Relaxed point defects in CoAsS (P213)

Each is one defect in a periodic cell, named by the atoms that it adds and removes. Nearby atoms may have rearranged, and its site needn't be the most stable one. Unless it was free, the lattice is the bulk crystal's, which may come from another functional.

One Co vacancy (As16Co15S16, charge +1, atomic moments summing to 1.6 μB), relaxed in r2SCAN:
47
Lattice="5.5606 -5.5606 -5.5606 5.5606 5.5606 -5.5606 5.5606 -5.5606 5.5606" pbc="T T T"
S 11.791 -0.735 -8.951
Co 11.09 -2.76 -8.348
Co 8.309 -0.032 -8.292
S 9 -2.124 -7.676
S 13.244 -4.867 -6.22
As 11.775 -2.099 -6.221
S 7.697 0.649 -6.209
As 6.295 3.32 -6.247
Co 8.36 -2.84 -5.615
Co 13.917 -2.799 -5.603
Co 11.161 -5.528 -5.52
Co 5.597 0.035 -5.531
S 10.469 -3.45 -4.897
As 9.018 -0.685 -4.893
S 4.913 2.124 -4.885
As 14.389 -6.251 -4.823
As 7.653 -3.481 -3.481
S 6.224 -0.666 -3.452
S 11.774 -6.205 -3.428
As 13.232 -3.431 -3.444
As 7.689 2.106 -3.442
Co 5.518 -2.751 -2.85
Co 11.082 -2.725 -2.802
Co 2.785 -0.041 -2.753
Co 8.302 -5.607 -2.736
Co 8.328 -0.046 -2.744
S 9.005 -7.672 -2.125
As 4.93 -4.916 -2.141
As 10.447 -4.885 -2.101
S 3.451 -2.122 -2.128
S 8.988 -2.137 -2.144
As 4.914 0.654 -2.106
As 11.767 -7.71 -0.657
S 7.678 -4.892 -0.655
As 6.223 -2.103 -0.698
S 2.152 0.647 -0.729
Co 5.591 -5.514 0.035
Co 2.83 -2.822 -0.038
Co 8.395 -2.801 -0.046
S 4.919 -3.433 0.637
S 10.378 -8.978 0.652
As 9.015 -6.225 0.66
As 3.424 -0.653 0.651
S 6.238 -6.2 2.124
As 7.699 -3.451 2.109
Co 5.542 -2.726 2.721
As 4.883 -4.816 3.327

One Co vacancy (As16Co15S16, charge +3), loosely relaxed in r2SCAN:
47
Lattice="5.5606 -5.5606 -5.5606 5.5606 5.5606 -5.5606 5.5606 -5.5606 5.5606" pbc="T T T"
S 11.774 -0.729 -8.97
Co 11.088 -2.745 -8.343
Co 8.309 -0.032 -8.275
S 9.006 -2.121 -7.662
As 6.342 3.104 -6.29
S 13.261 -4.839 -6.226
As 6.206 -2.142 -6.196
As 11.777 -2.094 -6.212
S 7.713 0.638 -6.21
Co 8.356 -2.849 -5.609
Co 11.172 -5.522 -5.517
Co 5.607 0.051 -5.526
As 8.976 -6.202 -4.913
S 10.47 -3.451 -4.887
As 9.023 -0.708 -4.897
S 4.89 2.139 -4.854
As 14.242 -6.275 -4.792
As 7.647 -3.481 -3.479
S 11.765 -6.21 -3.41
As 13.257 -3.43 -3.446
S 6.241 -0.648 -3.448
As 7.683 2.128 -3.43
Co 5.529 -2.736 -2.852
Co 11.104 -8.269 -2.827
Co 11.088 -2.731 -2.795
Co 8.286 -5.602 -2.735
Co 2.789 -0.041 -2.746
Co 8.346 -0.042 -2.737
S 8.999 -7.657 -2.112
As 4.936 -4.914 -2.148
As 10.423 -4.894 -2.094
S 3.466 -2.11 -2.124
S 8.994 -2.138 -2.137
As 4.918 0.665 -2.099
As 6.232 -2.09 -0.714
S 2.125 0.635 -0.728
S 7.676 -4.88 -0.646
Co 8.364 -8.351 -0.037
Co 2.857 -2.822 -0.031
Co 8.395 -2.79 -0.043
Co 5.592 -5.511 0.06
S 4.916 -3.409 0.629
S 10.378 -8.977 0.654
As 9.024 -6.214 0.662
S 6.277 -6.236 2.142
As 7.709 -3.448 2.124
As 4.851 -4.784 3.088

One Co vacancy (As16Co15S16, charge -3), relaxed in r2SCAN:
47
Lattice="5.5606 -5.5606 -5.5606 5.5606 5.5606 -5.5606 5.5606 -5.5606 5.5606" pbc="T T T"
S 11.8 -0.711 -8.949
Co 11.087 -2.754 -8.354
S 8.99 -2.124 -7.694
As 10.471 0.644 -7.702
As 11.779 -2.107 -6.233
S 7.679 0.66 -6.208
As 6.244 3.506 -6.241
Co 8.385 -2.818 -5.615
Co 8.359 2.723 -5.614
Co 11.144 -5.53 -5.523
Co 5.588 0.028 -5.525
S 10.467 -3.449 -4.909
As 9.007 -0.672 -4.892
As 7.67 -3.466 -3.471
As 13.231 -3.461 -3.455
As 7.677 2.092 -3.463
S 11.781 -6.211 -3.447
S 6.214 -0.667 -3.44
Co 11.098 -2.765 -2.812
Co 5.522 -2.733 -2.821
Co 2.78 -0.042 -2.757
Co 8.314 -0.038 -2.77
Co 8.316 -5.607 -2.732
Co 13.846 -5.613 -2.748
S 8.998 -7.686 -2.137
As 10.466 -4.885 -2.109
S 3.436 -2.133 -2.13
S 8.994 -2.126 -2.131
As 4.9 0.664 -2.107
As 11.764 -7.703 -0.664
S 7.682 -4.908 -0.661
As 6.223 -2.105 -0.672
S 2.178 0.681 -0.716
S 7.697 0.644 -0.645
Co 8.365 -8.35 -0.042
Co 5.585 -5.528 0.027
Co 8.342 -2.816 -0.044
S 10.481 -3.429 0.638
As 3.414 -0.662 0.645
S 10.41 -8.968 0.667
As 9.006 -6.234 0.659
S 4.913 -3.449 0.651
As 9.043 -0.701 0.693
S 6.205 -6.204 2.129
As 7.67 -3.461 2.09
Co 5.526 -2.749 2.714
As 4.893 -4.86 3.487

One Co vacancy (As16Co15S16, charge +2, atomic moments summing to 0.8 μB), loosely relaxed in r2SCAN:
47
Lattice="5.5606 -5.5606 -5.5606 5.5606 5.5606 -5.5606 5.5606 -5.5606 5.5606" pbc="T T T"
S 11.775 -0.736 -8.968
Co 11.094 -2.752 -8.352
Co 8.307 -0.032 -8.286
S 9.006 -2.124 -7.67
As 6.32 3.225 -6.277
S 13.248 -4.848 -6.232
As 6.207 -2.148 -6.207
As 11.777 -2.095 -6.221
S 7.707 0.646 -6.21
Co 8.366 -2.835 -5.612
Co 11.171 -5.524 -5.518
Co 5.601 0.044 -5.535
S 10.47 -3.445 -4.894
As 9.026 -0.686 -4.891
S 4.905 2.131 -4.874
As 14.281 -6.266 -4.808
As 7.65 -3.48 -3.484
S 6.23 -0.659 -3.454
S 11.764 -6.213 -3.414
As 13.242 -3.427 -3.447
As 7.695 2.113 -3.44
Co 5.525 -2.743 -2.85
Co 11.099 -8.292 -2.823
Co 11.083 -2.715 -2.807
Co 2.787 -0.044 -2.753
Co 8.288 -5.607 -2.744
Co 8.33 -0.046 -2.744
S 9.003 -7.67 -2.12
As 4.93 -4.909 -2.144
As 10.433 -4.885 -2.102
S 3.462 -2.117 -2.129
S 8.986 -2.136 -2.146
As 4.916 0.659 -2.106
S 7.678 -4.884 -0.656
As 6.221 -2.102 -0.703
S 2.157 0.647 -0.726
Co 8.36 -8.355 -0.043
Co 5.595 -5.514 0.037
Co 2.849 -2.819 -0.038
Co 8.399 -2.796 -0.048
S 4.923 -3.433 0.642
As 3.432 -0.648 0.645
S 10.379 -8.97 0.66
As 9.02 -6.219 0.659
S 6.247 -6.208 2.121
As 7.699 -3.454 2.12
As 4.877 -4.838 3.316

One Co vacancy (As16Co15S16, charge +4, atomic moments summing to 0.9 μB), loosely relaxed in r2SCAN:
47
Lattice="5.5606 -5.5606 -5.5606 5.5606 5.5606 -5.5606 5.5606 -5.5606 5.5606" pbc="T T T"
S 11.814 -0.728 -8.846
Co 11.084 -2.725 -8.395
Co 8.308 -0.03 -8.275
S 9.002 -2.121 -7.667
As 6.347 3.06 -6.312
S 13.264 -4.844 -6.232
As 6.209 -2.147 -6.198
As 11.77 -2.097 -6.203
S 7.713 0.636 -6.214
Co 8.36 -2.852 -5.611
Co 11.177 -5.521 -5.517
Co 5.609 0.046 -5.534
S 10.466 -3.459 -4.895
As 9.021 -0.71 -4.895
S 4.878 2.121 -4.876
As 14.226 -6.283 -4.793
As 7.65 -3.463 -3.481
As 13.258 -3.432 -3.453
S 6.244 -0.64 -3.453
S 11.763 -6.21 -3.417
As 7.694 2.124 -3.443
Co 11.104 -8.268 -2.828
Co 5.525 -2.729 -2.848
Co 11.082 -2.734 -2.809
Co 8.276 -5.598 -2.738
Co 2.785 -0.036 -2.742
Co 8.34 -0.044 -2.74
S 9.005 -7.66 -2.113
As 4.915 -4.882 -2.118
As 10.426 -4.897 -2.1
S 3.465 -2.103 -2.128
S 8.996 -2.134 -2.138
As 4.925 0.661 -2.092
As 6.235 -2.089 -0.709
S 2.128 0.634 -0.722
S 7.676 -4.876 -0.64
Co 8.37 -8.355 -0.044
Co 2.86 -2.821 -0.036
Co 8.392 -2.794 -0.047
Co 5.588 -5.511 0.073
S 4.915 -3.405 0.634
As 3.416 -0.646 0.641
S 10.381 -8.958 0.681
As 9.027 -6.213 0.661
S 6.282 -6.24 2.148
As 7.704 -3.448 2.121
As 4.845 -4.785 3.068

One Co vacancy (As16Co15S16, charge -2, atomic moments summing to 0.9 μB), relaxed in r2SCAN:
47
Lattice="5.5606 -5.5606 -5.5606 5.5606 5.5606 -5.5606 5.5606 -5.5606 5.5606" pbc="T T T"
S 11.812 -0.717 -8.943
Co 11.088 -2.757 -8.352
S 8.992 -2.124 -7.692
As 11.782 -2.105 -6.23
S 7.682 0.663 -6.212
Co 8.379 -2.818 -5.614
Co 8.356 2.745 -5.604
Co 11.153 -5.531 -5.523
Co 5.589 0.029 -5.527
S 10.47 -3.448 -4.906
As 9.008 -0.671 -4.895
As 7.664 -3.472 -3.473
As 13.228 -3.452 -3.452
As 7.68 2.095 -3.453
S 11.785 -6.21 -3.443
S 6.217 -0.668 -3.444
Co 5.518 -2.74 -2.832
Co 11.086 -2.745 -2.812
Co 2.781 -0.041 -2.757
Co 8.319 -0.04 -2.772
Co 8.32 -5.608 -2.731
Co 13.858 -5.605 -2.749
S 9.003 -7.685 -2.131
As 4.92 -4.916 -2.144
As 10.466 -4.884 -2.109
S 3.436 -2.127 -2.13
S 8.983 -2.125 -2.137
As 4.904 0.659 -2.106
As 11.763 -7.71 -0.666
S 7.681 -4.909 -0.66
As 6.217 -2.107 -0.679
As 11.788 -2.094 -0.678
S 2.185 0.674 -0.712
S 7.7 0.65 -0.65
Co 8.365 -8.357 -0.042
Co 5.584 -5.524 0.023
Co 8.347 -2.815 -0.043
S 4.906 -3.447 0.647
S 10.47 -3.431 0.649
S 10.408 -8.982 0.658
As 9.007 -6.234 0.66
As 3.424 -0.653 0.653
As 9.014 -0.702 0.692
S 6.208 -6.196 2.122
As 7.673 -3.457 2.096
Co 5.526 -2.746 2.714
As 4.894 -4.865 3.477

One As vacancy (As15Co16S16, charge +1), loosely relaxed in r2SCAN:
47
Lattice="5.5606 -5.5606 -5.5606 5.5606 5.5606 -5.5606 5.5606 -5.5606 5.5606" pbc="T T T"
Co 11.073 -2.728 -8.372
S 8.985 -2.108 -7.7
As 10.442 0.674 -7.653
S 7.693 -4.886 -6.154
As 11.789 -2.103 -6.225
S 7.681 0.67 -6.226
Co 8.41 -2.755 -5.686
Co 8.362 2.742 -5.618
Co 5.601 -5.517 -5.513
Co 11.165 -5.52 -5.514
Co 5.594 0.048 -5.523
S 4.967 -3.434 -4.893
S 10.474 -3.443 -4.908
As 9.026 -0.643 -4.911
As 13.242 -3.458 -3.47
As 7.653 2.096 -3.47
S 6.239 -6.173 -3.427
S 11.795 -6.222 -3.445
S 6.212 -0.654 -3.443
S 11.773 -0.672 -3.425
Co 13.871 -5.611 -2.752
Co 11.06 -2.753 -2.839
Co 5.456 -2.709 -2.766
Co 8.292 -0.065 -2.764
Co 8.361 -5.704 -2.699
Co 2.762 -0.051 -2.722
S 8.858 -2.244 -2.266
S 9.024 -7.708 -2.134
As 10.472 -4.908 -2.093
S 3.431 -2.142 -2.107
As 10.434 0.638 -2.102
As 4.902 0.676 -2.103
As 11.79 -7.648 -0.697
S 7.681 -4.906 -0.656
As 11.757 -2.098 -0.687
S 7.699 0.655 -0.674
As 6.209 -2.089 -0.65
Co 8.396 -8.37 -0.057
Co 8.355 -2.83 -0.072
Co 5.599 -5.517 0.049
S 10.452 -3.431 0.642
As 9.017 -0.687 0.64
As 9.017 -6.223 0.67
S 4.899 -3.443 0.665
As 3.457 -0.698 0.679
As 7.667 -3.466 2.109
Co 5.516 -2.742 2.738

One As vacancy (As15Co16S16, charge +3), relaxed in r2SCAN:
47
Lattice="5.5606 -5.5606 -5.5606 5.5606 5.5606 -5.5606 5.5606 -5.5606 5.5606" pbc="T T T"
Co 11.064 -2.732 -8.371
S 8.985 -2.104 -7.722
As 10.431 0.676 -7.654
S 7.696 -4.892 -6.153
As 11.781 -2.1 -6.224
S 7.68 0.664 -6.23
As 6.232 3.461 -6.201
Co 8.411 -2.767 -5.734
Co 8.375 2.728 -5.623
Co 5.612 -5.512 -5.502
Co 11.16 -5.519 -5.502
Co 5.603 0.048 -5.523
As 14.586 -6.203 -4.898
S 4.966 -3.428 -4.893
S 10.452 -3.444 -4.907
As 9.032 -0.663 -4.947
As 13.223 -3.462 -3.471
S 6.192 -0.659 -3.457
As 7.653 2.084 -3.47
S 6.233 -6.179 -3.419
S 11.79 -6.224 -3.44
S 11.781 -0.67 -3.44
Co 5.41 -2.696 -2.779
Co 10.987 -2.723 -2.809
Co 8.285 -0.175 -2.768
Co 8.351 -5.741 -2.696
Co 13.856 -5.622 -2.75
Co 2.759 -0.06 -2.732
S 9.019 -7.731 -2.133
As 10.456 -4.938 -2.086
S 3.414 -2.135 -2.107
S 9.063 -2.069 -2.071
As 4.891 0.682 -2.095
As 11.79 -7.652 -0.713
S 7.671 -4.917 -0.671
As 6.187 -2.081 -0.666
S 7.679 0.65 -0.671
Co 8.381 -2.807 -0.162
Co 8.383 -8.373 -0.067
Co 5.599 -5.509 0.049
S 10.462 -3.441 0.647
As 9.019 -6.221 0.663
S 4.901 -3.445 0.658
As 3.456 -0.711 0.679
As 7.663 -3.464 2.085
Co 5.507 -2.742 2.724
As 4.92 -4.908 3.468

One As vacancy (As15Co16S16, charge -1, atomic moments summing to 1.9 μB), loosely relaxed in r2SCAN:
47
Lattice="5.5606 -5.5606 -5.5606 5.5606 5.5606 -5.5606 5.5606 -5.5606 5.5606" pbc="T T T"
S 9.021 -2.111 -7.738
S 7.683 -4.882 -6.155
As 6.241 -2.097 -6.221
As 11.771 -2.114 -6.234
S 7.69 0.663 -6.22
Co 8.405 -2.79 -5.663
Co 8.347 2.742 -5.607
Co 5.595 -5.522 -5.517
Co 11.161 -5.532 -5.52
Co 5.586 0.042 -5.524
S 4.939 -3.441 -4.892
S 10.45 -3.448 -4.905
As 9.001 -0.683 -4.888
As 13.228 -3.442 -3.455
As 7.666 2.085 -3.47
S 6.244 -6.187 -3.435
S 11.803 -6.22 -3.443
S 6.22 -0.672 -3.438
S 11.766 -0.665 -3.427
Co 11.084 -8.294 -2.814
Co 13.884 -5.593 -2.766
Co 5.462 -2.711 -2.795
Co 11.066 -2.748 -2.832
Co 5.542 2.824 -2.839
Co 8.361 -5.699 -2.706
Co 2.725 -0.025 -2.724
Co 8.303 -0.05 -2.748
S 8.909 -2.214 -2.218
S 9.03 -7.708 -2.128
As 4.907 -4.875 -2.095
As 10.475 -4.905 -2.095
S 3.387 -2.101 -2.118
As 10.436 0.649 -2.1
As 4.896 0.672 -2.113
S 7.68 -4.904 -0.663
As 6.228 -2.113 -0.686
As 11.761 -2.103 -0.69
S 7.69 0.657 -0.667
Co 8.377 -8.369 -0.053
Co 8.365 -2.823 -0.061
Co 5.585 -5.53 0.05
S 10.458 -3.431 0.638
As 9.013 -0.683 0.649
As 9.004 -6.223 0.68
S 4.906 -3.44 0.655
As 3.455 -0.704 0.67
As 7.683 -3.443 2.098

One As vacancy (As15Co16S16, charge -3, atomic moments summing to 1.8 μB), loosely relaxed in r2SCAN:
47
Lattice="5.5606 -5.5606 -5.5606 5.5606 5.5606 -5.5606 5.5606 -5.5606 5.5606" pbc="T T T"
Co 8.326 -0.03 -8.327
S 9.02 -2.108 -7.74
S 7.691 -4.879 -6.176
As 6.233 -2.091 -6.224
As 11.781 -2.11 -6.245
S 7.69 0.663 -6.218
Co 8.392 -2.789 -5.664
Co 13.928 -2.836 -5.589
Co 8.349 2.745 -5.595
Co 5.599 -5.517 -5.525
Co 11.159 -5.533 -5.531
Co 5.582 0.052 -5.529
As 9.019 -6.235 -4.877
S 4.935 -3.443 -4.886
S 10.453 -3.445 -4.916
As 8.999 -0.684 -4.887
As 7.677 2.082 -3.453
S 6.259 -6.162 -3.439
S 11.787 -6.224 -3.429
As 13.226 -3.448 -3.445
S 6.223 -0.701 -3.45
S 11.768 -0.665 -3.435
Co 5.452 -2.721 -2.792
Co 11.076 -2.748 -2.827
Co 5.547 2.829 -2.847
Co 8.341 -5.664 -2.711
Co 8.312 -0.053 -2.744
S 8.92 -2.208 -2.209
S 9.012 -7.737 -2.101
As 4.907 -4.873 -2.101
As 10.447 -4.886 -2.115
S 3.383 -2.093 -2.116
As 10.439 0.65 -2.104
As 4.904 0.671 -2.119
S 7.688 -4.909 -0.669
As 6.227 -2.114 -0.687
As 11.77 -2.099 -0.688
S 7.694 0.649 -0.664
Co 8.367 -2.831 -0.055
Co 5.581 -5.526 0.046
S 10.466 -3.43 0.637
As 9.003 -6.241 0.676
S 4.904 -3.436 0.661
As 9.015 -0.69 0.65
As 7.682 -3.44 2.099
Co 8.289 -5.58 2.822
Co 5.528 -2.762 2.754

One As vacancy (As15Co16S16, charge +2, atomic moments summing to 0.9 μB), loosely relaxed in r2SCAN:
47
Lattice="5.5606 -5.5606 -5.5606 5.5606 5.5606 -5.5606 5.5606 -5.5606 5.5606" pbc="T T T"
Co 11.069 -2.728 -8.371
S 8.983 -2.101 -7.717
As 10.434 0.675 -7.655
As 11.785 -2.103 -6.222
S 7.681 0.667 -6.227
S 7.691 -4.889 -6.15
Co 8.41 -2.762 -5.721
Co 8.367 2.737 -5.62
Co 5.603 -5.517 -5.511
Co 11.161 -5.523 -5.511
Co 5.596 0.047 -5.525
S 4.971 -3.435 -4.893
S 10.457 -3.446 -4.91
As 9.029 -0.655 -4.932
As 13.23 -3.46 -3.472
S 6.2 -0.665 -3.451
As 7.653 2.088 -3.47
S 6.234 -6.175 -3.426
S 11.79 -6.222 -3.446
S 11.779 -0.669 -3.433
Co 13.862 -5.613 -2.75
Co 5.422 -2.703 -2.775
Co 11.022 -2.74 -2.821
Co 8.295 -0.117 -2.765
Co 8.354 -5.73 -2.697
Co 2.762 -0.056 -2.726
S 9.023 -7.724 -2.134
As 10.462 -4.928 -2.09
S 3.418 -2.137 -2.106
S 9.008 -2.122 -2.122
As 10.458 0.648 -2.103
As 4.9 0.677 -2.102
As 11.789 -7.65 -0.709
S 7.673 -4.914 -0.669
As 6.194 -2.086 -0.66
As 11.774 -2.101 -0.664
S 7.689 0.655 -0.67
Co 8.391 -8.372 -0.062
Co 8.369 -2.818 -0.117
Co 5.596 -5.514 0.047
S 10.458 -3.438 0.649
As 9.017 -6.223 0.665
S 4.899 -3.445 0.66
As 3.456 -0.704 0.681
As 9.018 -0.664 0.653
As 7.664 -3.466 2.095
Co 5.514 -2.743 2.729

One As vacancy (As15Co16S16, charge -2, atomic moments summing to 1 μB), loosely relaxed in r2SCAN:
47
Lattice="5.5606 -5.5606 -5.5606 5.5606 5.5606 -5.5606 5.5606 -5.5606 5.5606" pbc="T T T"
Co 8.324 -0.035 -8.32
S 9.021 -2.114 -7.737
S 7.683 -4.878 -6.178
As 6.234 -2.097 -6.228
As 11.783 -2.118 -6.233
S 7.689 0.667 -6.216
Co 8.398 -2.79 -5.662
Co 13.938 -2.838 -5.587
Co 8.352 2.748 -5.597
Co 5.594 -5.521 -5.522
Co 11.157 -5.532 -5.534
Co 5.583 0.044 -5.532
As 9.014 -6.231 -4.879
S 4.939 -3.445 -4.89
S 10.453 -3.448 -4.907
As 8.999 -0.681 -4.888
As 7.685 2.087 -3.45
S 6.246 -6.188 -3.439
S 11.781 -6.214 -3.436
As 13.229 -3.449 -3.442
S 6.222 -0.675 -3.443
S 11.768 -0.661 -3.433
Co 5.468 -2.716 -2.795
Co 11.08 -2.745 -2.826
Co 5.548 2.819 -2.839
Co 8.336 -5.664 -2.712
Co 8.306 -0.054 -2.747
S 8.919 -2.21 -2.215
S 9.012 -7.734 -2.102
As 4.906 -4.879 -2.102
As 10.448 -4.881 -2.115
S 3.388 -2.096 -2.114
As 4.898 0.671 -2.119
As 10.441 0.651 -2.107
S 7.681 -4.898 -0.668
As 6.23 -2.113 -0.683
As 11.768 -2.1 -0.686
S 7.693 0.65 -0.661
Co 8.37 -2.825 -0.056
Co 5.582 -5.531 0.043
S 10.464 -3.435 0.637
As 8.997 -6.233 0.666
S 4.907 -3.44 0.657
As 9.013 -0.69 0.652
As 7.682 -3.44 2.096
Co 5.527 -2.757 2.747
Co 8.291 -5.582 2.822

One S vacancy (As16Co16S15, charge -2), relaxed in r2SCAN:
47
Lattice="5.5606 -5.5606 -5.5606 5.5606 5.5606 -5.5606 5.5606 -5.5606 5.5606" pbc="T T T"
S 8.991 -2.132 -7.692
As 11.79 -2.11 -6.256
S 7.674 -4.896 -6.199
As 6.237 -2.122 -6.229
S 7.684 0.643 -6.222
Co 8.37 -2.826 -5.6
Co 13.95 -2.831 -5.611
Co 8.355 2.749 -5.61
Co 5.578 -5.538 -5.529
Co 11.148 -5.527 -5.526
Co 5.588 0.031 -5.531
As 8.993 -6.228 -4.877
S 4.924 -3.451 -4.905
S 10.488 -3.448 -4.926
As 9.003 -0.698 -4.855
S 6.238 -6.201 -3.451
As 13.265 -3.475 -3.474
S 11.771 -0.682 -3.456
As 7.654 2.129 -3.477
S 11.766 -6.224 -3.438
S 6.213 -0.649 -3.449
As 7.889 -3.295 -3.244
Co 11.139 -2.767 -2.889
Co 13.879 -5.615 -2.762
Co 5.543 -2.733 -2.82
Co 8.245 0.023 -2.772
Co 5.526 2.835 -2.84
Co 8.315 -5.608 -2.729
Co 2.739 -0.053 -2.732
S 9.006 -7.7 -2.126
As 4.908 -4.881 -2.124
As 10.437 -4.861 -2.11
S 3.428 -2.135 -2.128
As 10.409 0.616 -2.121
As 4.887 0.675 -2.114
As 6.25 -2.109 -0.692
As 11.739 -2.112 -0.711
S 7.677 0.643 -0.676
S 7.676 -4.926 -0.644
Co 5.583 -5.529 0.034
Co 8.344 -2.883 -0.003
S 10.456 -3.456 0.64
S 4.9 -3.442 0.641
As 8.998 -0.713 0.624
As 9.005 -6.253 0.672
As 7.661 -3.471 2.132
Co 5.517 -2.765 2.741

One S vacancy (As16Co16S15, charge -1, atomic moments summing to 1.1 μB), loosely relaxed in r2SCAN:
47
Lattice="5.5606 -5.5606 -5.5606 5.5606 5.5606 -5.5606 5.5606 -5.5606 5.5606" pbc="T T T"
Co 11.08 -2.719 -8.4
S 8.986 -2.128 -7.694
As 11.794 -2.113 -6.26
S 7.675 -4.894 -6.195
As 6.236 -2.119 -6.227
S 7.682 0.652 -6.217
Co 8.388 -2.809 -5.588
Co 13.95 -2.83 -5.614
Co 8.35 2.76 -5.617
Co 5.579 -5.538 -5.534
Co 11.149 -5.534 -5.53
Co 5.588 0.032 -5.524
As 8.995 -6.227 -4.88
S 4.93 -3.455 -4.906
S 10.494 -3.459 -4.937
As 9.002 -0.685 -4.859
As 13.266 -3.466 -3.475
S 11.775 -0.68 -3.454
As 7.65 2.137 -3.483
S 6.235 -6.195 -3.448
S 11.769 -6.232 -3.44
S 6.209 -0.654 -3.447
As 7.899 -3.298 -3.23
Co 11.122 -2.776 -2.898
Co 13.867 -5.613 -2.76
Co 5.552 -2.731 -2.808
Co 8.242 0.016 -2.774
Co 8.324 -5.594 -2.727
Co 2.745 -0.048 -2.739
S 8.999 -7.695 -2.132
As 4.906 -4.885 -2.118
As 10.449 -4.877 -2.111
S 3.432 -2.133 -2.137
As 10.407 0.611 -2.118
As 4.893 0.676 -2.117
As 6.239 -2.115 -0.68
As 11.734 -2.116 -0.714
S 7.679 0.638 -0.675
S 7.67 -4.933 -0.637
Co 5.585 -5.537 0.036
Co 8.338 -2.889 -0.013
S 10.454 -3.459 0.644
S 4.892 -3.448 0.642
As 8.996 -0.714 0.627
As 9.009 -6.255 0.669
As 7.662 -3.467 2.132
Co 5.519 -2.76 2.738

One S vacancy (As16Co16S15, charge +1, atomic moments summing to 0.8 μB), loosely relaxed in r2SCAN:
47
Lattice="5.5606 -5.5606 -5.5606 5.5606 5.5606 -5.5606 5.5606 -5.5606 5.5606" pbc="T T T"
S 9.004 -2.127 -7.685
S 7.675 -4.912 -6.203
As 6.232 -2.11 -6.23
As 11.79 -2.108 -6.247
S 7.681 0.646 -6.217
Co 8.387 -2.818 -5.561
Co 8.366 2.734 -5.605
Co 5.577 -5.537 -5.539
Co 11.154 -5.53 -5.53
Co 5.588 0.034 -5.523
S 10.504 -3.46 -4.919
As 9.008 -0.664 -4.859
As 13.28 -3.469 -3.476
S 11.779 -0.676 -3.458
S 6.211 -0.622 -3.453
As 7.657 2.16 -3.469
S 6.217 -6.211 -3.45
S 11.772 -6.226 -3.44
As 7.695 -3.446 -3.432
Co 11.157 -2.768 -2.892
Co 13.865 -5.61 -2.758
Co 5.575 -2.731 -2.818
Co 8.238 0.043 -2.771
Co 5.52 2.822 -2.823
Co 8.32 -5.571 -2.727
Co 2.744 -0.053 -2.734
S 9.017 -7.68 -2.12
As 4.901 -4.889 -2.113
As 10.467 -4.863 -2.108
S 3.444 -2.136 -2.121
As 10.419 0.627 -2.124
As 4.881 0.668 -2.106
As 6.258 -2.11 -0.668
As 11.736 -2.121 -0.708
S 7.672 0.662 -0.675
S 7.671 -4.92 -0.623
Co 8.388 -8.382 -0.051
Co 5.59 -5.53 0.034
Co 8.349 -2.892 0.027
S 10.475 -9.014 0.638
S 4.909 -3.447 0.64
As 8.996 -0.711 0.615
As 9.009 -6.249 0.672
S 10.453 -3.464 0.659
As 3.447 -0.676 0.675
As 7.666 -3.476 2.152
Co 5.532 -2.746 2.734

One interstitial Co atom (As16Co17S16, charge +1, atomic moments summing to 2 μB), loosely relaxed in r2SCAN:
49
Lattice="5.5606 -5.5606 -5.5606 5.5606 5.5606 -5.5606 5.5606 -5.5606 5.5606" pbc="T T T"
S 11.769 -0.654 -9.012
S 8.968 -2.074 -7.729
S 7.583 -4.772 -6.326
As 11.835 -2.048 -6.304
S 7.67 0.652 -6.233
As 6.231 3.474 -6.226
Co 8.239 -2.662 -5.749
Co 8.351 2.661 -5.62
Co 5.579 -5.501 -5.54
Co 11.21 -5.545 -5.499
Co 5.572 0.061 -5.518
S 10.707 -3.391 -4.879
As 9.003 -0.669 -4.908
Co 9.016 -4.545 -4.745
As 13.27 -3.437 -3.454
As 7.648 2.063 -3.453
S 11.81 -6.213 -3.416
As 7.608 -3.415 -3.367
S 6.197 -0.644 -3.438
Co 13.868 -5.589 -2.757
Co 5.499 -2.723 -2.817
Co 11.126 -2.717 -2.815
Co 8.302 -0.051 -2.752
Co 5.517 2.827 -2.829
Co 8.312 -5.639 -2.69
S 8.988 -7.716 -2.126
As 4.888 -4.886 -2.123
As 10.477 -4.873 -2.088
S 3.429 -2.101 -2.118
S 9.011 -2.11 -2.133
As 4.886 0.681 -2.093
As 10.441 0.676 -2.132
As 11.7 -7.61 -0.713
As 6.234 -2.119 -0.679
S 7.696 0.656 -0.669
S 7.692 -4.892 -0.649
Co 8.385 -8.369 -0.055
Co 8.377 -2.81 -0.054
Co 5.599 -5.522 0.024
S 10.455 -8.995 0.642
S 4.928 -3.502 0.626
As 9.006 -6.225 0.673
S 10.46 -3.425 0.65
As 9.008 -0.667 0.658
As 3.585 -1.061 0.812
S 6.223 -6.205 2.119
As 7.671 -3.433 2.078
Co 5.503 -2.729 2.709
Co 8.3 -5.576 2.81

One interstitial Co atom (As16Co17S16, charge +3, atomic moments summing to 2 μB), loosely relaxed in r2SCAN:
49
Lattice="5.5606 -5.5606 -5.5606 5.5606 5.5606 -5.5606 5.5606 -5.5606 5.5606" pbc="T T T"
Co 11.098 -0.023 -11.082
S 11.773 -0.701 -8.985
S 9.055 -2.078 -7.758
As 10.456 0.638 -7.659
As 11.81 -2.093 -6.25
S 7.697 0.698 -6.228
Co 8.582 -2.61 -5.689
Co 13.932 -2.834 -5.603
Co 11.136 -5.509 -5.539
Co 5.61 0.075 -5.53
Co 6.683 -3.602 -5.1
S 10.507 -3.413 -4.897
As 9.067 -0.535 -4.876
S 4.893 2.107 -4.889
S 11.772 -6.194 -3.476
S 6.212 -0.664 -3.451
As 7.682 2.109 -3.453
As 13.209 -3.449 -3.436
As 7.72 -3.509 -3.16
Co 13.857 -5.596 -2.758
Co 5.52 -2.787 -2.843
Co 11.09 -2.73 -2.82
Co 8.296 -0.042 -2.753
Co 5.538 2.813 -2.833
Co 8.332 -5.635 -2.699
Co 2.748 -0.062 -2.737
S 9.02 -7.703 -2.117
As 10.47 -4.877 -2.11
S 3.443 -2.142 -2.115
S 9.043 -2.073 -2.095
As 4.891 0.666 -2.118
As 11.897 -7.444 -0.865
As 11.784 -2.175 -0.668
As 6.236 -2.107 -0.672
S 2.017 0.406 -0.706
S 7.653 0.654 -0.675
S 7.702 -4.925 -0.615
Co 5.628 -5.506 0.041
Co 2.831 -2.826 -0.032
Co 8.381 -2.834 -0.03
S 4.92 -3.435 0.64
As 9.043 -6.248 0.676
As 3.475 -0.713 0.712
As 8.945 -0.701 0.669
S 10.218 -9.145 0.758
S 6.222 -6.218 2.112
As 7.684 -3.463 2.122
Co 5.55 -2.718 2.706
As 4.883 -4.881 3.421
